Relaxed structures: P-3m1 CaO2H2(0001) on Fm-3m Rb2TeCl6(111)

4 cells of CaO2H2(0001) on 1 of Rb2TeCl6(111), with [1-210] along [10-1]; the film is strained by +0.4% and +0.4% in the plane and −0.2% along its normal. The learned potential PET-MAD placed the film on the substrate, for up to three pairs of terminations. DFT then relaxed up to 6 Å on each side of the interface, with the rest of the substrate held and the rest of the film rigid, and the same atoms of each slab alone.

The interface (16 Ca, 24 Cl, 32 H, 32 O, 8 Rb and 4 Te atoms), relaxed in r2SCAN+rVV10:
116
Lattice="7.1728 0 0 -3.5864 6.2118 0 0 0 56" pbc="T T F"
Cl 1.83 1.064 7.564
Cl 5.35 1.055 7.57
Cl 3.591 4.108 7.554
Rb 0.004 4.142 7.835
Te 0.007 0.001 8.973
Cl 0.004 2.054 10.505
Rb 3.587 2.071 10.549
Cl -1.8 5.184 10.506
Cl 1.812 5.183 10.504
Rb 0 0 13.449
Cl -1.79 3.108 13.446
Cl 1.79 3.108 13.446
Cl 0 6.208 13.446
Te 3.586 2.071 14.913
Cl 1.79 1.033 16.38
Cl 5.383 1.033 16.38
Rb 0 4.141 16.377
Cl 3.586 4.145 16.38
Cl 0 2.067 19.303
Rb 3.586 2.071 19.305
Cl -1.796 5.178 19.303
Cl 1.796 5.178 19.303
Te 0 4.141 20.769
Rb 0 0 22.234
Cl 3.586 0.004 22.236
Cl 1.796 3.104 22.236
Cl 5.376 3.104 22.236
Cl 1.785 1.016 25.192
Cl 5.385 1.016 25.18
Rb -0.005 4.126 25.192
Cl 3.584 4.134 25.181
Te 3.578 6.195 26.642
Cl -0.012 2.076 28.117
Cl -1.781 5.14 28.126
Cl 1.759 5.141 28.109
Rb 3.583 2.038 28.437
H 1.525 0.723 30.031
H 5.72 0.772 30.032
H 0.029 4.075 29.976
H 3.662 4.461 30.029
O 1.825 0.958 30.914
O 5.415 0.961 30.925
O 0.029 4.074 30.937
O 3.622 4.074 30.909
Ca -1.747 3.04 32.026
Ca 1.815 3.04 32.013
Ca 0.035 6.126 32.032
Ca 3.62 6.14 32.164
O 3.617 2.002 33.142
O 0.038 2.018 33.215
O -1.744 5.093 33.222
O 1.813 5.089 33.217
H 3.61 2.005 34.106
H 0.04 2.055 34.178
H -1.714 5.072 34.184
H 1.786 5.064 34.18
H 1.822 0.955 34.716
H 5.413 0.957 34.716
H 0.034 4.067 34.715
H 3.623 4.069 34.716
O 1.826 0.96 35.679
O 5.413 0.96 35.679
O 0.033 4.066 35.679
O 3.62 4.066 35.679
Ca 1.826 3.03 36.822
Ca 5.413 3.03 36.822
Ca 0.033 6.136 36.822
Ca 3.62 6.136 36.822
O 0.033 1.995 37.965
O 3.62 1.995 37.965
O -1.76 5.101 37.965
O 1.826 5.101 37.965
H 0.033 1.995 38.932
H 3.62 1.995 38.932
H -1.76 5.101 38.932
H 1.826 5.101 38.932
H 1.826 0.96 39.432
H 5.413 0.96 39.432
H 0.033 4.066 39.432
H 3.62 4.066 39.432
O 1.826 0.96 40.399
O 5.413 0.96 40.399
O 0.033 4.066 40.399
O 3.62 4.066 40.399
Ca 1.826 3.03 41.542
Ca 5.413 3.03 41.542
Ca 0.033 6.136 41.542
Ca 3.62 6.136 41.542
O 0.033 1.995 42.685
O 3.62 1.995 42.685
O -1.76 5.101 42.685
O 1.826 5.101 42.685
H 0.033 1.993 43.647
H 3.619 1.993 43.647
H -1.76 5.099 43.647
H 1.826 5.099 43.647
H 1.837 0.954 44.225
H 5.423 0.954 44.225
H 0.043 4.06 44.225
H 3.63 4.06 44.225
O 1.837 0.961 45.186
O 5.423 0.961 45.186
O 0.044 4.066 45.186
O 3.63 4.066 45.186
Ca -1.749 3.03 46.331
Ca 1.837 3.03 46.331
Ca -3.542 6.136 46.331
Ca 0.044 6.136 46.331
O 0.043 1.994 47.459
O 3.63 1.994 47.459
O -1.75 5.1 47.459
O 1.837 5.1 47.459
H 0.047 1.996 48.417
H 3.634 1.996 48.417
H -1.746 5.102 48.417
H 1.841 5.102 48.417

The strained slab of P-3m1 CaO2H2(0001) alone (16 Ca, 32 H and 32 O atoms), relaxed in r2SCAN+rVV10:
80
Lattice="7.1728 0 0 -3.5864 6.2118 0 0 0 32" pbc="T T F"
H 1.829 0.946 6.779
H 5.415 0.946 6.778
H 0.036 4.052 6.778
H 3.622 4.052 6.779
O 1.828 0.948 7.737
O 5.414 0.948 7.737
O 0.034 4.054 7.737
O 3.621 4.054 7.737
Ca 1.828 3.019 8.867
Ca 5.414 3.019 8.867
Ca 0.034 6.125 8.867
Ca 3.621 6.125 8.867
O 0.035 1.984 10.005
O 3.621 1.984 10.005
O -1.759 5.09 10.005
O 1.828 5.09 10.005
H 0.033 1.983 10.968
H 3.619 1.983 10.968
H -1.761 5.089 10.968
H 1.826 5.089 10.968
H 1.823 0.955 11.533
H 5.409 0.955 11.533
H 0.03 4.061 11.533
H 3.616 4.061 11.533
O 1.824 0.958 12.497
O 5.41 0.958 12.497
O 0.031 4.064 12.497
O 3.617 4.064 12.497
Ca 1.824 3.029 13.64
Ca 5.41 3.029 13.64
Ca 0.031 6.135 13.64
Ca 3.617 6.135 13.64
O 0.031 1.993 14.782
O 3.617 1.993 14.782
O -1.763 5.099 14.782
O 1.824 5.099 14.782
H 0.031 1.993 15.749
H 3.617 1.993 15.749
H -1.763 5.099 15.749
H 1.824 5.099 15.749
H 1.824 0.958 16.25
H 5.41 0.958 16.25
H 0.031 4.064 16.25
H 3.617 4.064 16.25
O 1.824 0.958 17.217
O 5.41 0.958 17.217
O 0.031 4.064 17.217
O 3.617 4.064 17.217
Ca 1.824 3.029 18.36
Ca 5.41 3.029 18.36
Ca 0.031 6.135 18.36
Ca 3.617 6.135 18.36
O 0.031 1.993 19.503
O 3.617 1.993 19.503
O -1.763 5.099 19.503
O 1.824 5.099 19.503
H 0.03 1.991 20.464
H 3.616 1.991 20.464
H -1.763 5.097 20.464
H 1.823 5.097 20.464
H 1.834 0.952 21.043
H 5.42 0.952 21.043
H 0.041 4.058 21.043
H 3.627 4.058 21.043
O 1.834 0.959 22.004
O 5.421 0.959 22.004
O 0.041 4.065 22.004
O 3.627 4.065 22.004
Ca 1.835 3.029 23.148
Ca 5.421 3.029 23.148
Ca 0.041 6.135 23.148
Ca 3.628 6.135 23.148
O 0.041 1.992 24.276
O 3.627 1.992 24.276
O -1.752 5.098 24.276
O 1.834 5.098 24.276
H 0.045 1.995 25.234
H 3.631 1.995 25.234
H -1.748 5.101 25.234
H 1.838 5.101 25.234
